Relaxed point defects in Sr2La2O5 (Cmcm)

Each is one defect in a periodic cell, named by the atoms that it adds and removes. Nearby atoms may have rearranged, and its site needn't be the most stable one. Unless it was free, the lattice is the bulk crystal's, which may come from another functional.

One interstitial La atom (La21O50Sr20, charge +3), loosely relaxed in r2SCAN:
91
Lattice="-8.8375 -5.9699 0 8.8375 -5.9699 0 0 0 14.9179" pbc="T T T"
O -1.753 -10.161 0.636
O 1.754 -10.249 0.56
O -3.568 -4.192 0.634
O -0.018 -4.236 0.615
O 3.532 -4.236 0.612
La 1.757 -3.008 1.63
La -3.548 -8.834 1.661
La -0.086 -8.678 1.66
La 3.594 -8.687 1.662
La -1.776 -2.864 1.662
O -5.365 -7.19 2.009
O 0.038 -1.219 2.006
O -1.815 -7.204 2.13
O 1.755 -7.221 2.097
O 5.323 -7.206 2.13
La -7.082 -5.606 2.354
O 0.204 -10.249 3.666
Sr -3.538 -5.835 3.721
Sr -0.015 -5.818 3.724
Sr 3.549 -5.82 3.726
Sr 7.065 -5.836 3.727
O -5.514 -4.282 3.664
O -1.798 -4.067 3.689
O 1.767 -4.113 3.687
O 5.328 -4.066 3.689
Sr -7.059 -5.642 5.202
O -1.738 -7.211 5.269
O 1.779 -7.222 5.289
O 5.294 -7.208 5.269
O -5.256 -7.227 5.386
O -0.024 -1.26 5.383
La -3.515 -8.819 5.727
La 1.775 -2.951 5.732
La -1.769 -2.847 5.725
La -0.028 -8.728 5.759
La 3.582 -8.727 5.761
O -1.723 -10.174 6.769
O -3.56 -4.204 6.773
O 0.009 -4.224 6.764
O 3.542 -4.224 6.767
O 1.778 -10.137 6.925
Sr -1.75 -5.963 7.428
Sr 5.304 -5.964 7.428
Sr 1.775 -6.002 7.461
Sr -5.161 -6.029 7.669
Sr 8.714 -6.031 7.665
O 0.006 -7.755 8.032
O 3.548 -7.755 8.03
O -3.492 -7.767 8.112
O -1.788 -1.798 8.113
O 1.777 -1.752 8.08
La -1.757 -9.086 9.184
La 1.777 -9.114 9.201
La 0.016 -3.173 9.175
La 3.545 -3.171 9.175
La -3.523 -3.121 9.182
O 0.009 -10.676 9.644
O -5.288 -4.706 9.647
O -1.758 -4.735 9.57
O 1.782 -4.741 9.583
O 5.321 -4.736 9.569
Sr -3.502 -6.097 11.144
Sr 0.002 -6.1 11.142
Sr 3.536 -6.101 11.144
Sr 7.037 -6.095 11.144
O -5.279 -7.859 11.154
O -1.744 -7.838 11.168
O 1.77 -7.818 11.171
O 5.283 -7.839 11.166
Sr -7.07 -6.129 11.154
O -0.023 -1.89 11.154
O -0.001 -10.666 12.676
O -5.327 -4.696 12.678
O -1.802 -4.747 12.738
O 1.756 -4.749 12.722
O 5.311 -4.746 12.738
La -1.782 -9.093 13.14
La 1.755 -9.106 13.101
La -0.014 -3.185 13.117
La 3.523 -3.182 13.117
La -3.544 -3.122 13.14
O -3.521 -7.776 14.218
O -1.802 -1.807 14.219
O 1.756 -1.777 14.183
O -0.007 -7.767 14.302
O 3.521 -7.766 14.303
Sr -5.192 -6.039 14.633
Sr 8.704 -6.04 14.628
Sr 1.756 -6.015 14.833
Sr -1.785 -5.956 14.882
Sr 5.3 -5.956 14.881

One interstitial La atom (La21O50Sr20, charge +2, atomic moments summing to 0.5 μB), loosely relaxed in r2SCAN:
91
Lattice="-8.8375 -5.9699 0 8.8375 -5.9699 0 0 0 14.9179" pbc="T T T"
O 1.756 -10.223 0.515
O -1.773 -10.163 0.618
O -3.552 -4.193 0.619
O -0.012 -4.233 0.605
O 3.524 -4.234 0.603
La -0.08 -8.684 1.643
La 3.585 -8.687 1.643
La 1.757 -2.951 1.627
La -3.552 -8.826 1.66
La -1.772 -2.858 1.66
O -5.332 -7.144 2.037
O 0.002 -1.175 2.034
O -1.793 -7.18 2.134
O 1.754 -7.189 2.115
O 5.301 -7.185 2.134
La -7.084 -5.552 2.309
O 0.189 -10.232 3.689
Sr -3.546 -5.851 3.698
Sr 7.07 -5.854 3.703
Sr -0.011 -5.82 3.693
Sr 3.54 -5.819 3.695
O -5.501 -4.261 3.686
O -1.799 -4.069 3.688
O 1.764 -4.093 3.686
O 5.328 -4.068 3.689
Sr -7.059 -5.652 5.163
O -1.739 -7.224 5.273
O 1.78 -7.217 5.297
O 5.298 -7.221 5.274
O -5.26 -7.236 5.403
O -0.02 -1.27 5.403
La -3.516 -8.829 5.719
La -0.02 -8.738 5.746
La 3.577 -8.737 5.745
La 1.776 -2.963 5.733
La -1.764 -2.859 5.717
O -1.722 -10.178 6.776
O -3.558 -4.207 6.781
O 0.012 -4.235 6.773
O 3.542 -4.234 6.775
O 1.779 -10.163 6.911
Sr -1.75 -5.968 7.427
Sr 5.306 -5.967 7.429
Sr 1.777 -6.006 7.47
Sr -5.163 -6.035 7.668
Sr 8.717 -6.036 7.667
O 0.007 -7.76 8.032
O 3.55 -7.76 8.03
O -3.491 -7.771 8.115
O -1.788 -1.803 8.115
O 1.778 -1.761 8.091
La -1.755 -9.091 9.187
La 1.778 -9.115 9.196
La 0.015 -3.179 9.181
La 3.546 -3.177 9.182
La -3.524 -3.122 9.188
O 0.014 -10.677 9.643
O -5.29 -4.707 9.645
O -1.762 -4.741 9.569
O 1.782 -4.743 9.586
O 5.325 -4.74 9.569
O -5.281 -7.868 11.155
O -1.745 -7.849 11.169
O 1.768 -7.825 11.159
O 5.283 -7.849 11.17
Sr -7.07 -6.131 11.165
Sr -3.504 -6.103 11.163
Sr 0 -6.099 11.16
Sr 3.536 -6.101 11.163
Sr 7.038 -6.101 11.163
O -0.02 -1.899 11.152
O 0 -10.679 12.669
O -1.798 -4.76 12.724
O 1.755 -4.765 12.711
O 5.307 -4.759 12.723
O -5.329 -4.71 12.67
La 1.755 -9.101 13.106
La -0.01 -3.183 13.138
La 3.519 -3.181 13.14
La -1.784 -9.1 13.159
La -3.542 -3.131 13.159
O -3.52 -7.768 14.22
O -1.802 -1.801 14.219
O 1.756 -1.793 14.193
O -0.007 -7.771 14.294
O 3.52 -7.768 14.293
Sr -5.193 -6.027 14.644
Sr 8.704 -6.028 14.642
Sr -1.779 -5.955 14.877
Sr 1.755 -5.992 14.851
Sr 5.294 -5.954 14.877

O in place of one Sr atom (La20O51Sr19, charge -2), loosely relaxed in r2SCAN:
90
Lattice="-8.8375 -5.9699 0 8.8375 -5.9699 0 0 0 14.9179" pbc="T T T"
Sr -5.547 -5.976 0.013
Sr -1.805 -5.972 0.031
Sr 1.81 -5.974 0.028
Sr 5.556 -5.975 0.017
O -1.919 -9.979 0.712
O 1.923 -9.986 0.721
O -3.588 -4.26 0.699
O 3.594 -4.262 0.699
O 0.003 -4.213 0.709
La 0.002 -8.951 1.638
La -1.739 -2.813 1.732
La 1.747 -2.816 1.731
La -3.571 -8.761 1.755
La 3.577 -8.761 1.752
O -1.748 -7.212 2.18
O 1.751 -7.212 2.179
O -5.368 -7.14 2.193
O 5.376 -7.14 2.196
O 0.006 -1.401 2.386
O 0.001 -10.078 3.74
Sr -7.07 -5.852 3.734
Sr 0.002 -5.893 3.659
Sr 7.076 -5.857 3.746
Sr -3.543 -5.825 3.699
Sr 3.55 -5.824 3.696
O -5.292 -4.079 3.776
O -1.776 -4.119 3.766
O 1.78 -4.121 3.765
O 5.296 -4.079 3.774
O -5.323 -7.227 5.333
O -1.771 -7.228 5.336
O 1.769 -7.229 5.334
O 5.322 -7.229 5.334
O -0.005 -1.282 5.381
La 0 -8.819 5.727
La -1.761 -2.868 5.736
La 1.76 -2.864 5.732
La -3.534 -8.807 5.757
La 3.532 -8.806 5.756
O -1.773 -10.191 6.788
O 1.773 -10.187 6.793
O -3.529 -4.221 6.834
O 3.528 -4.219 6.834
O 0.001 -4.205 6.856
Sr -5.31 -5.982 7.471
Sr -1.76 -5.987 7.483
Sr 1.761 -5.986 7.479
Sr 5.309 -5.986 7.472
Sr 0.001 -0.013 7.452
O -3.53 -7.751 8.121
O -0.001 -7.754 8.112
O 3.53 -7.75 8.125
O -1.775 -1.768 8.182
O 1.777 -1.767 8.179
La -1.757 -9.104 9.226
La 1.753 -9.104 9.224
La -3.543 -3.175 9.201
La 0 -3.155 9.231
La 3.546 -3.173 9.201
O -0.002 -10.689 9.501
O -5.325 -4.755 9.615
O 5.323 -4.758 9.615
O -1.771 -4.739 9.629
O 1.776 -4.741 9.627
Sr 7.023 -6.153 11.123
Sr -7.019 -6.15 11.12
O -5.275 -7.908 11.19
O 5.277 -7.91 11.19
O -1.771 -7.845 11.2
O 1.778 -7.847 11.202
O 0.004 -1.878 11.21
Sr -3.527 -6.154 11.288
Sr 0.003 -6.08 11.318
Sr 3.531 -6.149 11.272
O 0.002 -10.51 12.014
O -5.376 -4.798 12.753
O 5.382 -4.801 12.755
O -1.744 -4.745 12.788
O 1.75 -4.744 12.786
La -3.557 -3.205 13.238
La 3.567 -3.207 13.233
La -1.758 -9.13 13.256
La 1.763 -9.132 13.259
La 0.003 -2.999 13.321
O 0.003 -10.825 13.503
O -3.555 -7.709 14.221
O 0.003 -7.716 14.242
O 3.561 -7.717 14.234
O -1.894 -1.984 14.309
O 1.902 -1.987 14.308

O in place of one Sr atom (La20O51Sr19, charge -4), loosely relaxed in r2SCAN:
90
Lattice="-8.8375 -5.9699 0 8.8375 -5.9699 0 0 0 14.9179" pbc="T T T"
Sr 0.007 -11.836 0.059
O -3.461 -4.19 0.487
O -0.033 -4.192 0.485
O 3.496 -4.191 0.515
O -1.845 -10.186 0.6
O 1.828 -10.165 0.599
La -1.748 -2.775 1.64
La 3.626 -8.901 1.706
La 1.702 -2.89 1.705
La -3.637 -8.894 1.751
O -2.026 -7.336 1.763
La 0.054 -8.589 1.943
O 2.14 -7.244 1.885
O -5.455 -7.308 2.018
O 5.378 -7.21 2.082
O 0.013 -1.238 2.11
O 0.003 -10.175 3.727
O -0.028 -7.286 3.729
Sr -1.965 -6.011 3.72
Sr 3.212 -5.968 3.747
Sr -6.929 -5.898 3.723
Sr 7.04 -5.882 3.737
O 5.299 -4.13 3.731
O -5.485 -3.971 3.724
O 2.007 -3.905 3.723
O -1.759 -3.674 3.723
O -0.045 -1.24 5.346
O -5.514 -7.304 5.437
O 5.328 -7.215 5.367
La 0.022 -8.59 5.516
O 2.111 -7.256 5.583
La -3.676 -8.875 5.715
O -2.053 -7.326 5.668
La 1.651 -2.89 5.734
La 3.589 -8.915 5.75
La -1.795 -2.782 5.812
O -1.883 -10.194 6.844
O 1.791 -10.172 6.858
O 3.446 -4.199 6.922
O -3.506 -4.196 6.981
O -0.079 -4.197 6.966
Sr -0.033 -11.843 7.39
Sr -5.336 -5.998 7.482
Sr 1.73 -5.966 7.544
Sr 5.232 -5.98 7.489
Sr -1.819 -5.969 7.613
O -0.02 -7.678 8.201
O -1.803 -1.708 8.184
O 1.699 -1.723 8.199
O -3.627 -7.693 8.31
O 3.532 -7.688 8.343
La -1.812 -9.108 9.121
La 1.724 -9.103 9.155
La -3.571 -3.149 9.241
La -0.047 -3.09 9.21
La 3.467 -3.14 9.206
O -0.05 -10.699 9.603
O -5.354 -4.731 9.635
O 5.255 -4.716 9.631
O -1.795 -4.718 9.703
O 1.702 -4.723 9.668
O -1.772 -7.897 11.176
O 1.75 -7.878 11.185
O -5.39 -7.833 11.177
O 5.334 -7.808 11.189
Sr -3.561 -6.195 11.22
Sr 3.514 -6.159 11.166
Sr -7.1 -6.072 11.18
Sr -0.019 -6.124 11.183
Sr 7.053 -6.053 11.183
O -0.031 -1.817 11.185
O -5.295 -4.725 12.733
O -1.748 -4.707 12.669
O 1.749 -4.719 12.695
O 5.304 -4.712 12.733
O 0 -10.694 12.759
La -3.524 -3.134 13.147
La -1.766 -9.1 13.239
La 1.771 -9.102 13.216
La 0 -3.083 13.162
La 3.514 -3.135 13.152
O 3.571 -7.688 14.049
O -3.584 -7.643 13.975
O 0.022 -7.665 14.147
O -1.758 -1.696 14.184
O 1.744 -1.717 14.168
Sr -1.776 -5.958 14.755
Sr 1.774 -5.966 14.826
Sr -5.291 -5.991 14.889
Sr 5.276 -5.974 14.878

O in place of one Sr atom (La20O51Sr19, charge -1, atomic moments summing to 0.9 μB), loosely relaxed in r2SCAN:
90
Lattice="-8.8375 -5.9699 0 8.8375 -5.9699 0 0 0 14.9179" pbc="T T T"
Sr -5.516 -5.97 0.028
Sr 5.525 -5.971 0.025
Sr -1.796 -5.959 0.055
Sr 1.803 -5.957 0.054
O -1.885 -9.981 0.646
O 1.894 -9.98 0.645
O -3.582 -4.251 0.695
O 3.588 -4.25 0.697
O 0.003 -4.207 0.716
La 0.005 -8.944 1.661
La -1.742 -2.807 1.745
La 1.748 -2.806 1.744
La -3.558 -8.778 1.756
La 3.567 -8.778 1.758
O -5.341 -7.16 2.197
O -1.742 -7.228 2.18
O 1.751 -7.226 2.18
O 5.348 -7.158 2.195
O 0.002 -1.398 2.413
Sr 0.002 -5.893 3.675
Sr -3.551 -5.834 3.715
Sr 3.554 -5.834 3.715
O 0.001 -10.085 3.754
Sr -7.078 -5.87 3.765
Sr 7.08 -5.87 3.762
O -5.31 -4.087 3.776
O -1.784 -4.124 3.761
O 1.786 -4.124 3.761
O 5.311 -4.086 3.776
O -5.317 -7.239 5.348
O 5.315 -7.239 5.348
O -1.77 -7.239 5.35
O 1.766 -7.239 5.351
O -0.001 -1.255 5.392
La -0.001 -8.825 5.742
La -1.765 -2.879 5.739
La 1.763 -2.879 5.741
La -3.529 -8.815 5.761
La 3.528 -8.815 5.76
O -1.766 -10.191 6.85
O 1.763 -10.191 6.848
O -3.529 -4.225 6.836
O 3.528 -4.225 6.837
O -0.001 -4.217 6.854
Sr -0.001 -0.044 7.447
Sr -5.306 -5.988 7.483
Sr -1.758 -5.991 7.489
Sr 1.757 -5.992 7.491
Sr 5.305 -5.988 7.484
O -3.517 -7.761 8.154
O -0.001 -7.787 8.151
O 3.516 -7.763 8.152
O -1.777 -1.788 8.161
O 1.775 -1.787 8.16
La -1.794 -9.083 9.245
La 1.791 -9.083 9.246
La -3.533 -3.178 9.204
La 0 -3.162 9.233
La 3.53 -3.174 9.203
O -0.001 -10.842 9.575
O -5.33 -4.753 9.634
O 5.326 -4.752 9.634
O -1.776 -4.745 9.636
O 1.774 -4.744 9.637
O -5.275 -7.907 11.198
O 5.282 -7.907 11.197
O -1.797 -7.818 11.205
O 1.803 -7.818 11.204
Sr -6.999 -6.181 11.203
Sr 7.004 -6.178 11.201
O 0.002 -1.889 11.215
Sr -3.538 -6.126 11.262
Sr 0.004 -6.068 11.318
Sr 3.544 -6.128 11.268
O 0.007 -10.13 11.755
O -5.381 -4.779 12.765
O 5.389 -4.777 12.764
O -1.738 -4.742 12.804
O 1.748 -4.742 12.804
O 0.004 -11.029 12.904
La -3.532 -3.208 13.243
La 3.538 -3.207 13.244
La -1.816 -9.064 13.268
La 1.826 -9.063 13.269
La 0.005 -3.003 13.327
O 0.004 -7.76 14.234
O -3.546 -7.705 14.225
O 3.556 -7.7 14.222
O -1.887 -1.954 14.304
O 1.895 -1.951 14.304

O in place of one Sr atom (La20O51Sr19, charge +1, atomic moments summing to 0.9 μB), loosely relaxed in r2SCAN:
90
Lattice="-8.8375 -5.9699 0 8.8375 -5.9699 0 0 0 14.9179" pbc="T T T"
Sr -8.748 -5.943 0
O 0.119 -4.172 0.543
O -3.389 -4.252 0.613
O 3.64 -4.208 0.61
O 1.847 -10.156 0.685
O -1.645 -10.118 0.675
La -3.513 -8.943 1.704
La 3.749 -8.826 1.742
La -1.617 -2.848 1.696
La 1.86 -2.818 1.687
La 0.226 -8.777 1.786
O 2.053 -7.302 2.058
O -5.164 -7.221 2.114
O 5.501 -7.205 2.07
O 0.126 -1.238 2.154
O -1.808 -7.24 2.556
O -0.044 -10.068 3.723
Sr 6.949 -5.855 3.741
Sr -3.703 -5.764 3.702
O -5.456 -4.084 3.721
O 5.218 -4.14 3.716
O -2.243 -3.77 3.694
O 1.949 -3.823 3.739
O -1.139 -6.83 3.794
Sr -7.155 -5.856 3.757
Sr 3.224 -5.868 3.783
O -1.96 -7.229 4.952
O -5.388 -7.21 5.319
O 5.25 -7.201 5.344
O -0.102 -1.23 5.28
O 1.858 -7.303 5.412
La -3.722 -8.936 5.716
La 0.025 -8.778 5.665
La 3.532 -8.846 5.74
La -1.849 -2.835 5.747
La 1.637 -2.823 5.758
O -1.84 -10.128 6.746
O 1.662 -10.17 6.765
O -3.569 -4.249 6.845
O 3.445 -4.227 6.794
O -0.095 -4.164 6.891
Sr 8.747 -5.944 7.444
Sr -5.378 -5.988 7.456
Sr 1.695 -5.972 7.459
Sr 5.23 -5.995 7.488
Sr -1.82 -5.946 7.469
O -3.588 -7.751 8.017
O -0.09 -7.728 8.024
O -1.848 -1.761 8.122
O 1.696 -1.764 8.111
O 3.482 -7.743 8.178
La -1.848 -9.094 9.142
La 1.68 -9.097 9.182
La -3.624 -3.151 9.206
La -0.082 -3.124 9.185
La 3.456 -3.141 9.191
O -0.103 -10.684 9.58
O -1.847 -4.779 9.594
O -5.42 -4.723 9.597
O 1.7 -4.724 9.612
O 5.218 -4.708 9.604
O -1.739 -7.859 11.172
O 1.763 -7.864 11.198
O 5.345 -7.858 11.188
O -5.263 -7.84 11.168
Sr -7.037 -6.09 11.207
Sr -3.49 -6.111 11.205
Sr 0.019 -6.095 11.172
Sr 3.552 -6.137 11.17
Sr 7.096 -6.083 11.176
O 0.028 -1.862 11.178
O 1.928 -4.731 12.745
O 0.129 -10.679 12.778
O -1.632 -4.785 12.78
O -5.192 -4.719 12.759
O 5.448 -4.71 12.763
La -1.636 -9.087 13.21
La 1.895 -9.098 13.217
La -3.405 -3.151 13.183
La 0.134 -3.131 13.176
La 3.662 -3.134 13.16
O 3.679 -7.747 14.213
O -1.649 -1.77 14.245
O 1.883 -1.751 14.234
O -3.401 -7.742 14.318
O 0.093 -7.726 14.366
Sr -5.199 -5.972 14.905
Sr 1.891 -5.973 14.916
Sr 5.423 -6.002 14.868
Sr -1.639 -5.945 14.904

O in place of one La atom (La19O51Sr20, charge +1, atomic moments summing to 1.7 μB), loosely relaxed in r2SCAN:
90
Lattice="-8.8375 -5.9699 0 8.8375 -5.9699 0 0 0 14.9179" pbc="T T T"
Sr 0.084 -11.85 0.088
O 1.915 -10.225 0.485
O -3.531 -4.204 0.607
O -0.037 -4.226 0.672
O 3.591 -4.134 0.716
O -1.459 -9.83 0.877
O -0.649 -8.979 1.66
La 3.23 -8.774 1.735
La -1.906 -2.857 1.725
La 1.641 -2.864 1.734
La -3.714 -8.771 1.795
O -1.219 -7.762 1.837
O -5.294 -7.199 2.201
O 5.316 -7.181 2.169
O 2.011 -6.899 2.172
O -0.028 -1.239 2.171
Sr 0.162 -5.929 3.625
Sr -7.049 -5.939 3.747
Sr 3.565 -5.809 3.723
O -1.734 -4.172 3.696
O 5.347 -4.067 3.705
O -5.435 -4.045 3.743
Sr 6.998 -5.949 3.786
O 1.775 -4.036 3.761
O -0.028 -10.241 3.888
Sr -3.639 -5.65 4.085
O -1.81 -7.243 5.203
O -5.331 -7.233 5.342
O 1.706 -7.185 5.308
O 5.339 -7.243 5.332
O 0.002 -1.239 5.323
La 3.502 -8.768 5.733
La -1.742 -2.89 5.727
La -3.561 -8.834 5.755
La -0.016 -8.767 5.775
La 1.756 -2.872 5.792
O -3.567 -4.342 6.537
O -1.776 -10.18 6.798
O 1.723 -10.174 6.782
O 3.535 -4.226 6.818
O -0.009 -4.217 6.869
Sr -5.342 -5.983 7.47
Sr -1.785 -5.986 7.452
Sr 1.758 -5.972 7.498
Sr 5.304 -5.991 7.477
Sr -0.019 -0.027 7.489
O -0.027 -7.774 8.026
O -3.548 -7.758 8.083
O 3.534 -7.76 8.068
O -1.787 -1.83 8.079
O 1.745 -1.788 8.156
La -1.785 -9.134 9.154
La 1.757 -9.117 9.173
La -0.027 -3.189 9.234
La -3.557 -3.086 9.221
La 3.522 -3.136 9.223
O -0.008 -10.704 9.634
O -5.303 -4.726 9.57
O -1.864 -4.718 9.566
O 1.778 -4.731 9.636
O 5.302 -4.74 9.637
O 1.824 -7.875 11.13
O -1.815 -7.833 11.108
Sr -3.549 -6.059 11.106
O -5.287 -7.844 11.216
O 5.311 -7.838 11.193
Sr -7.06 -6.111 11.178
Sr 3.529 -6.1 11.216
O -0.003 -1.865 11.206
Sr 7.072 -6.09 11.29
Sr 0.035 -6.168 11.388
O -5.272 -4.74 12.703
O -0.077 -10.654 12.834
O -1.77 -4.692 12.768
O 1.816 -4.643 12.793
O 5.331 -4.696 12.855
La -1.761 -8.981 13.084
La 1.751 -9.101 13.191
La -3.563 -3.145 13.2
La -0.008 -3.057 13.212
La 3.545 -3.104 13.23
O -0.019 -7.449 13.693
O 3.492 -7.695 14.238
O 1.749 -1.755 14.316
O -1.788 -1.714 14.272
O -3.474 -7.755 14.394
Sr -1.727 -5.942 14.803
Sr 5.17 -6.055 14.916
Sr 1.696 -5.98 14.881
Sr -5.259 -5.947 14.897

O in place of one La atom (La19O51Sr20, charge -1, atomic moments summing to 1.7 μB), loosely relaxed in r2SCAN:
90
Lattice="-8.8375 -5.9699 0 8.8375 -5.9699 0 0 0 14.9179" pbc="T T T"
Sr 5.199 -5.981 0.022
Sr -0.032 -11.751 0.192
O 1.945 -10.279 0.523
O -1.972 -10.243 0.486
O -0.033 -4.206 0.647
O 3.492 -4.162 0.571
O -3.627 -4.144 0.677
La 3.37 -8.879 1.688
La -3.313 -8.795 1.712
La 1.809 -2.889 1.695
La -1.826 -2.845 1.714
O 1.006 -7.471 1.845
O -5.346 -7.253 2.164
O 5.227 -7.262 2.19
O -2.076 -6.906 2.189
O 2.057 -6.643 2.21
O -0.034 -1.26 2.195
Sr -0.167 -5.916 3.618
Sr -7.034 -5.971 3.715
Sr 7.024 -5.96 3.733
Sr -3.61 -5.808 3.716
O -5.395 -4.099 3.712
O 5.383 -4.092 3.737
O -1.814 -4.061 3.766
O 1.718 -4.119 3.763
O -0.006 -10.257 3.873
Sr 3.601 -5.745 3.954
O -5.321 -7.254 5.319
O 1.806 -7.264 5.276
O -1.72 -7.219 5.327
O 5.341 -7.24 5.342
O 0.007 -1.27 5.331
La 3.563 -8.855 5.726
La -3.506 -8.807 5.716
La 0.034 -8.798 5.747
La -1.741 -2.889 5.774
La 1.761 -2.891 5.752
O 3.566 -4.314 6.647
O -1.74 -10.203 6.783
O 1.788 -10.203 6.799
O -3.529 -4.254 6.803
O 0.009 -4.249 6.867
Sr -5.295 -6.009 7.464
Sr -1.757 -6.006 7.493
Sr 1.79 -6.012 7.456
Sr 5.329 -6.004 7.473
Sr 0.019 -0.042 7.476
O 0.027 -7.796 8.043
O -3.531 -7.787 8.063
O 3.558 -7.778 8.094
O -1.745 -1.818 8.139
O 1.785 -1.831 8.104
La -1.749 -9.15 9.17
La 1.797 -9.145 9.193
La -3.517 -3.159 9.218
La 0.027 -3.214 9.245
La 3.562 -3.137 9.211
O 0.021 -10.727 9.621
O -5.284 -4.763 9.599
O -1.776 -4.755 9.629
O 1.859 -4.751 9.569
O 5.318 -4.75 9.586
O -1.857 -7.911 11.112
O 1.815 -7.906 11.15
O -5.323 -7.862 11.166
O 5.292 -7.871 11.192
Sr -7.084 -6.116 11.248
Sr -3.549 -6.114 11.232
Sr 3.519 -6.116 11.158
Sr 7.048 -6.122 11.225
O -0.016 -1.882 11.184
Sr -0.038 -6.24 11.423
O -5.297 -4.755 12.724
O 5.205 -4.779 12.709
O 1.715 -4.67 12.72
O -0.023 -10.738 12.798
O -1.835 -4.668 12.789
La -1.799 -9.142 13.191
La 1.713 -9.132 13.226
La 3.515 -3.153 13.21
La -3.595 -3.141 13.229
La -0.048 -3.043 13.239
O -0.051 -7.49 13.65
O -3.491 -7.732 14.217
O 3.418 -7.739 14.296
O -1.825 -1.765 14.295
O 1.743 -1.768 14.265
Sr 1.665 -5.965 14.756
Sr -5.263 -6.029 14.901
Sr -1.729 -5.999 14.897

O in place of one La atom (La19O51Sr20, charge -3), loosely relaxed in r2SCAN:
90
Lattice="-8.8375 -5.9699 0 8.8375 -5.9699 0 0 0 14.9179" pbc="T T T"
Sr -5.192 -5.978 0.047
Sr 5.259 -6.007 0.008
Sr 0.03 -11.756 0.201
O -1.924 -10.291 0.473
O 1.96 -10.238 0.462
O -3.517 -4.121 0.557
O 3.625 -4.132 0.635
O 0.033 -4.23 0.666
La -3.245 -8.802 1.714
La 3.31 -8.784 1.715
La -1.802 -2.88 1.732
La 1.872 -2.841 1.729
O -1.103 -7.525 1.789
O 2.113 -6.906 2.148
O 5.342 -7.267 2.162
O -5.288 -7.247 2.192
O -2.223 -6.594 2.181
O 0.026 -1.277 2.189
Sr 0.065 -5.988 3.433
Sr 7.075 -5.914 3.736
Sr 3.585 -5.819 3.713
O -5.384 -4.07 3.747
O 5.371 -4.08 3.717
Sr -7.089 -5.902 3.755
O -1.749 -4.073 3.783
O 1.773 -4.096 3.751
Sr -3.617 -5.757 3.937
O -0.012 -10.349 4.1
O -1.871 -7.257 5.273
O 1.752 -7.223 5.298
O 5.315 -7.243 5.344
O -5.364 -7.254 5.363
O -0.008 -1.367 5.364
La -0.036 -8.832 5.649
La -3.563 -8.849 5.727
La 3.488 -8.793 5.72
La 1.725 -2.923 5.75
La -1.777 -2.897 5.76
O -3.58 -4.301 6.72
O 3.515 -4.26 6.82
O -1.834 -10.197 6.86
O 1.78 -10.194 6.852
O -0.02 -4.242 6.913
Sr -0.021 -0.019 7.42
Sr -5.34 -6.004 7.484
Sr -1.785 -6.023 7.451
Sr 1.731 -6.014 7.474
Sr 5.287 -6.003 7.476
O -3.56 -7.761 8.116
O -0.032 -7.775 8.113
O 3.519 -7.762 8.086
O -1.784 -1.801 8.151
O 1.729 -1.803 8.161
La 1.735 -9.153 9.149
La -1.794 -9.151 9.177
La -0.033 -3.216 9.238
La 3.509 -3.162 9.205
La -3.572 -3.149 9.196
O -0.024 -10.75 9.609
O -5.322 -4.765 9.609
O -1.874 -4.751 9.572
O 1.785 -4.754 9.615
O 5.268 -4.77 9.611
O 1.868 -7.915 11.112
O -5.302 -7.869 11.183
O -1.822 -7.915 11.154
O 5.329 -7.863 11.159
Sr -7.051 -6.128 11.218
Sr -3.526 -6.123 11.177
Sr 3.559 -6.113 11.221
Sr 7.086 -6.123 11.236
O 0.018 -1.89 11.196
Sr 0.032 -6.257 11.412
O -5.198 -4.789 12.714
O 5.295 -4.767 12.715
O -1.711 -4.673 12.723
O 0.032 -10.754 12.786
O 1.832 -4.676 12.771
La -1.706 -9.143 13.248
La 1.807 -9.148 13.193
La -3.504 -3.146 13.22
La 3.597 -3.139 13.243
La 0.049 -3.059 13.252
O 0.065 -7.489 13.626
O 3.494 -7.73 14.197
O -3.431 -7.734 14.256
O -1.737 -1.763 14.25
O 1.824 -1.76 14.276
Sr -1.671 -5.978 14.808
Sr 1.736 -6 14.88
